Relaxed structures from a DFT study of these cases:
- W (Im-3m)
- pseudomorphic W on Zr(0001)

They can include metastable forms and reference structures, such as a clean host or a free molecule. Learned potentials proposed many of the starting structures, and made any amorphous part.

Whole layers (WZr8, net moment 2.3 μB), relaxed in r2SCAN+rVV10 with the first 2 atoms held:
9
Lattice="3.2337 0 0 1.6168 2.8005 0 0 0 40" pbc="T T F"
Zr 0 0 2
Zr 3.234 1.867 4.569
Zr 0.003 0 7.173
Zr 3.24 1.868 9.737
Zr 0.008 0.002 12.303
Zr 3.244 1.87 14.88
Zr 0.011 0.003 17.404
Zr 3.245 1.87 20.134
W 0.011 0.003 22.136

Whole layers (WZr8, net moment 2 μB), relaxed in r2SCAN+rVV10 with the first 2 atoms held:
9
Lattice="3.2337 0 0 1.6168 2.8005 0 0 0 40" pbc="T T F"
Zr 0 0 2
Zr 3.234 1.867 4.569
Zr 1.617 2.799 7.171
Zr 3.234 1.865 9.739
Zr 1.617 2.798 12.302
Zr 3.233 1.865 14.875
Zr 1.617 2.798 17.416
Zr 3.234 1.865 20.133
W 1.617 0.933 22.143

Whole layers (WZr8), relaxed in PBEsol with the first 2 atoms held:
9
Lattice="3.1849 0 0 1.5924 2.7582 0 0 0 39.3964" pbc="T T F"
Zr 0 0 1.97
Zr 3.185 1.839 4.5
Zr 0.002 0.001 7.085
Zr 3.187 1.839 9.651
Zr 4.773 2.755 12.205
Zr 3.182 1.836 14.763
Zr 0.043 0.023 17.285
Zr 2.835 1.635 19.951
W 0.445 0.255 22.04

Whole layers (WZr8), relaxed in rev-vdW-DF2 with the first 2 atoms held:
9
Lattice="3.2066 0 0 1.6033 2.777 0 0 0 39.6648" pbc="T T F"
Zr 0 0 1.983
Zr 3.207 1.851 4.531
Zr 0.003 0 7.13
Zr 3.213 1.852 9.712
Zr 1.605 2.774 12.28
Zr 3.212 1.85 14.855
Zr 0.046 0.022 17.39
Zr 2.907 1.673 20.073
W 0.503 0.285 22.18

Whole layers (WZr8, net moment 0.2 μB), relaxed in RPBE with the first 2 atoms held:
9
Lattice="3.2599 0 0 1.63 2.8232 0 0 0 40.324" pbc="T T F"
Zr 0 0 2.016
Zr 3.26 1.882 4.606
Zr 1.632 2.822 7.24
Zr 3.264 1.881 9.846
Zr 1.631 2.819 12.445
Zr 3.257 1.877 15.059
Zr 0.024 0.008 17.615
Zr 3.014 1.735 20.352
W 0.565 0.32 22.467

Whole layers (WZr8, net moment 1 μB), relaxed in r2SCAN+rVV10 with the first 2 atoms held:
9
Lattice="3.2337 0 0 1.6168 2.8005 0 0 0 40" pbc="T T F"
Zr 0 0 2
Zr 3.234 1.867 4.569
Zr 4.848 2.799 7.173
Zr 3.231 1.865 9.739
Zr 4.843 2.796 12.303
Zr 3.221 1.861 14.884
Zr 0.016 0.01 17.406
Zr 2.995 1.73 20.096
W 0.562 0.325 22.189

Whole layers (W2Zr8, net moment 1 μB), relaxed in r2SCAN+rVV10 with the first 2 atoms held:
10
Lattice="3.2337 0 0 1.6168 2.8005 0 0 0 40" pbc="T T F"
Zr 0 0 2
Zr 3.234 1.867 4.569
Zr 0 0.001 7.167
Zr 3.234 1.868 9.742
Zr 0.001 0.002 12.301
Zr 3.236 1.87 14.87
Zr 0.003 0.003 17.451
Zr 3.236 1.87 20.007
W 0.003 0.004 22.418
W 3.237 1.871 24.083

Whole layers (W2Zr8, net moment 1.1 μB), relaxed in r2SCAN+rVV10 with the first 2 atoms held:
10
Lattice="3.2337 0 0 1.6168 2.8005 0 0 0 40" pbc="T T F"
Zr 0 0 2
Zr 3.234 1.867 4.569
Zr 0.001 0 7.165
Zr 3.235 1.868 9.741
Zr 0.002 0.001 12.301
Zr 3.237 1.869 14.867
Zr 0.003 0.002 17.45
Zr 3.237 1.869 20.013
W 0.003 0.002 22.374
W 1.62 0.935 24.069

Whole layers (W2Zr8, net moment 1 μB), relaxed in r2SCAN+rVV10 with the first 2 atoms held:
10
Lattice="3.2337 0 0 1.6168 2.8005 0 0 0 40" pbc="T T F"
Zr 0 0 2
Zr 3.234 1.867 4.569
Zr 0 0 7.167
Zr 3.234 1.867 9.742
Zr 0.001 0 12.303
Zr 3.235 1.868 14.862
Zr 4.848 2.799 17.455
Zr 3.232 1.865 19.997
W 1.614 0.931 22.367
W 4.848 2.798 24.061

Whole layers (W2Zr8), relaxed in PBEsol with the first 2 atoms held:
10
Lattice="3.1849 0 0 1.5924 2.7582 0 0 0 39.3964" pbc="T T F"
Zr 0 0 1.97
Zr 3.185 1.839 4.5
Zr 0.003 0.003 7.082
Zr 3.192 1.845 9.66
Zr 0.01 0.008 12.2
Zr 3.198 1.849 14.757
Zr 0.018 0.01 17.328
Zr 3.205 1.848 19.859
W 1.616 0.927 22.2
W 0.024 0.007 23.916

Whole layers (W2Zr8), relaxed in rev-vdW-DF2 with the first 2 atoms held:
10
Lattice="3.2066 0 0 1.6033 2.777 0 0 0 39.6648" pbc="T T F"
Zr 0 0 1.983
Zr 3.207 1.851 4.531
Zr 1.609 2.777 7.128
Zr 3.218 1.851 9.722
Zr 1.618 2.776 12.277
Zr 3.226 1.849 14.849
Zr 1.625 2.774 17.439
Zr 3.23 1.848 19.982
W 1.627 0.922 22.345
W 1.627 2.773 24.064

Whole layers (W2Zr8, net moment 0.3 μB), relaxed in RPBE with the first 2 atoms held:
10
Lattice="3.2599 0 0 1.63 2.8232 0 0 0 40.324" pbc="T T F"
Zr 0 0 2.016
Zr 3.26 1.882 4.606
Zr 0.001 0 7.235
Zr 3.261 1.882 9.85
Zr 0.002 0 12.441
Zr 3.262 1.882 15.038
Zr 0.003 0 17.666
Zr 3.264 1.882 20.235
W 1.635 0.941 22.651
W 1.635 2.823 24.361

Whole layers (W3Zr8, net moment 1 μB), relaxed in r2SCAN+rVV10 with the first 2 atoms held:
11
Lattice="3.2337 0 0 1.6168 2.8005 0 0 0 40" pbc="T T F"
Zr 0 0 2
Zr 3.234 1.867 4.569
Zr 1.617 2.8 7.169
Zr 3.234 1.865 9.741
Zr 1.617 2.798 12.306
Zr 3.234 1.864 14.866
Zr 1.617 2.797 17.445
Zr 3.231 1.863 20.067
W 1.611 0.93 22.221
W 4.844 2.797 24.235
W 3.228 1.863 25.993

Whole layers (W3Zr8), relaxed in PBEsol with the first 2 atoms held:
11
Lattice="3.1849 0 0 1.5924 2.7582 0 0 0 39.3964" pbc="T T F"
Zr 0 0 1.97
Zr 3.185 1.839 4.5
Zr 1.592 2.757 7.084
Zr 3.185 1.836 9.659
Zr 1.592 2.754 12.206
Zr 3.185 1.834 14.76
Zr 1.592 2.753 17.328
Zr 3.184 1.833 19.916
W 1.59 0.913 22.062
W 1.59 2.752 24.065
W 1.59 0.913 25.81

Whole layers (W3Zr8), relaxed in PBEsol with the first 2 atoms held:
11
Lattice="3.1849 0 0 1.5924 2.7582 0 0 0 39.3964" pbc="T T F"
Zr 0 0 1.97
Zr 3.185 1.839 4.5
Zr 3.184 0 7.084
Zr 3.166 1.852 9.654
Zr 3.182 0.006 12.205
Zr 3.151 1.865 14.765
Zr 3.141 0.033 17.305
Zr 3.381 1.733 19.911
W 2.451 0.432 22.103
W 2.615 2.176 24.165
W 2.641 0.323 25.908

Whole layers (W3Zr8), relaxed in rev-vdW-DF2 with the first 2 atoms held:
11
Lattice="3.2066 0 0 1.6033 2.777 0 0 0 39.6648" pbc="T T F"
Zr 0 0 1.983
Zr 3.207 1.851 4.531
Zr 1.603 2.776 7.128
Zr 3.207 1.849 9.719
Zr 1.603 2.773 12.28
Zr 3.206 1.847 14.849
Zr 1.603 2.772 17.433
Zr 3.206 1.846 20.038
W 1.601 0.92 22.195
W 1.601 2.771 24.208
W 1.601 0.92 25.956

Whole layers (W3Zr8, net moment 0.3 μB), relaxed in RPBE with the first 2 atoms held:
11
Lattice="3.2599 0 0 1.63 2.8232 0 0 0 40.324" pbc="T T F"
Zr 0 0 2.016
Zr 3.26 1.882 4.606
Zr 0 0 7.237
Zr 3.26 1.882 9.849
Zr 0 0 12.447
Zr 3.26 1.882 15.044
Zr 0 0 17.655
Zr 3.26 1.882 20.317
W 1.629 0.941 22.491
W 4.889 2.823 24.511
W 1.629 0.941 26.251

Whole layers (W3Zr8, net moment 1 μB), relaxed in r2SCAN+rVV10 with the first 2 atoms held:
11
Lattice="3.2337 0 0 1.6168 2.8005 0 0 0 40" pbc="T T F"
Zr 0 0 2
Zr 3.234 1.867 4.569
Zr 3.232 0 7.169
Zr 3.231 1.867 9.741
Zr 3.231 0 12.306
Zr 3.231 1.867 14.868
Zr 3.23 0 17.44
Zr 3.23 1.867 20.071
W 1.614 0.933 22.224
W 4.848 2.8 24.194
W 1.614 0.933 25.913

Whole layers (WZr8, net moment 1.9 μB), relaxed in r2SCAN+rVV10 with the first 2 atoms held:
9
Lattice="3.2337 0 0 1.6168 2.8005 0 0 0 40" pbc="T T F"
Zr 0 0 2
Zr 3.234 1.867 4.569
Zr 0.001 0 7.169
Zr 3.236 1.866 9.74
Zr 1.621 2.8 12.306
Zr 3.239 1.867 14.857
Zr 0.006 0.001 17.482
W 3.241 1.867 19.611
Zr 0.008 0 21.629

Whole layers (WZr8, net moment 2 μB), relaxed in r2SCAN+rVV10 with the first 2 atoms held:
9
Lattice="3.2337 0 0 1.6168 2.8005 0 0 0 40" pbc="T T F"
Zr 0 0 2
Zr 3.234 1.867 4.569
Zr 0 0 7.165
Zr 3.234 1.867 9.74
Zr 0.001 0 12.303
Zr 3.235 1.867 14.854
Zr 1.618 2.8 17.479
W 3.236 1.866 19.591
Zr 1.619 0.932 21.609

Whole layers (WZr8, net moment 1.1 μB), relaxed in RPBE with the first 2 atoms held:
9
Lattice="3.2599 0 0 1.63 2.8232 0 0 0 40.324" pbc="T T F"
Zr 0 0 2.016
Zr 3.26 1.882 4.606
Zr 1.631 2.823 7.235
Zr 3.261 1.881 9.849
Zr 1.632 2.822 12.446
Zr 3.262 1.881 15.031
Zr 1.633 2.821 17.705
W 3.263 1.88 19.848
Zr 1.634 0.938 21.88

Whole layers (WZr8, net moment 1 μB), relaxed in RPBE with the first 2 atoms held:
9
Lattice="3.2599 0 0 1.63 2.8232 0 0 0 40.324" pbc="T T F"
Zr 0 0 2.016
Zr 3.26 1.882 4.606
Zr 3.26 0.003 7.235
Zr 3.26 1.881 9.848
Zr 3.26 0.013 12.446
Zr 3.26 1.908 15.028
Zr 1.629 2.722 17.701
W 3.258 2.662 19.912
Zr 1.629 2.671 22.041

Whole layers (WZr8, net moment 2 μB), relaxed in r2SCAN+rVV10 with the first 2 atoms held:
9
Lattice="3.2337 0 0 1.6168 2.8005 0 0 0 40" pbc="T T F"
Zr 0 0 2
Zr 3.234 1.867 4.569
Zr 1.621 2.8 7.165
Zr 3.235 1.87 9.74
Zr 1.628 2.798 12.304
Zr 3.255 1.859 14.851
Zr 3.154 0.051 17.48
W 3.924 1.473 19.66
Zr 3.131 0.064 21.764

Whole layers (WZr8, net moment 2 μB), relaxed in r2SCAN+rVV10 with the first 2 atoms held:
9
Lattice="3.2337 0 0 1.6168 2.8005 0 0 0 40" pbc="T T F"
Zr 0 0 2
Zr 3.234 1.867 4.569
Zr 3.233 0.001 7.165
Zr 3.233 1.859 9.74
Zr 3.234 0.002 12.304
Zr 3.235 1.878 14.851
Zr 1.618 2.692 17.48
W 3.235 2.646 19.66
Zr 1.618 2.662 21.764

Whole layers (WZr8), relaxed in PBEsol with the first 2 atoms held:
9
Lattice="3.1849 0 0 1.5924 2.7582 0 0 0 39.3964" pbc="T T F"
Zr 0 0 1.97
Zr 3.185 1.839 4.5
Zr 1.594 2.758 7.08
Zr 3.176 1.844 9.659
Zr 1.605 2.751 12.204
Zr 3.218 1.82 14.743
Zr 3.009 0.101 17.358
W 3.767 1.503 19.539
Zr 2.977 0.12 21.649

Whole layers (WZr8), relaxed in rev-vdW-DF2 with the first 2 atoms held:
9
Lattice="3.2066 0 0 1.6033 2.777 0 0 0 39.6648" pbc="T T F"
Zr 0 0 1.983
Zr 3.207 1.851 4.531
Zr 0 0 7.126
Zr 3.199 1.856 9.719
Zr 1.616 2.77 12.279
Zr 3.233 1.836 14.835
Zr 3.06 0.085 17.463
W 3.816 1.5 19.66
Zr 3.02 0.108 21.783

Whole layers (WZr8, net moment 1 μB), relaxed in RPBE with the first 2 atoms held:
9
Lattice="3.2599 0 0 1.63 2.8232 0 0 0 40.324" pbc="T T F"
Zr 0 0 2.016
Zr 3.26 1.882 4.606
Zr 1.635 2.82 7.234
Zr 3.264 1.88 9.848
Zr 1.647 2.813 12.445
Zr 3.287 1.866 15.027
Zr 3.178 0.047 17.699
W 3.941 1.489 19.911
Zr 3.135 0.072 22.04
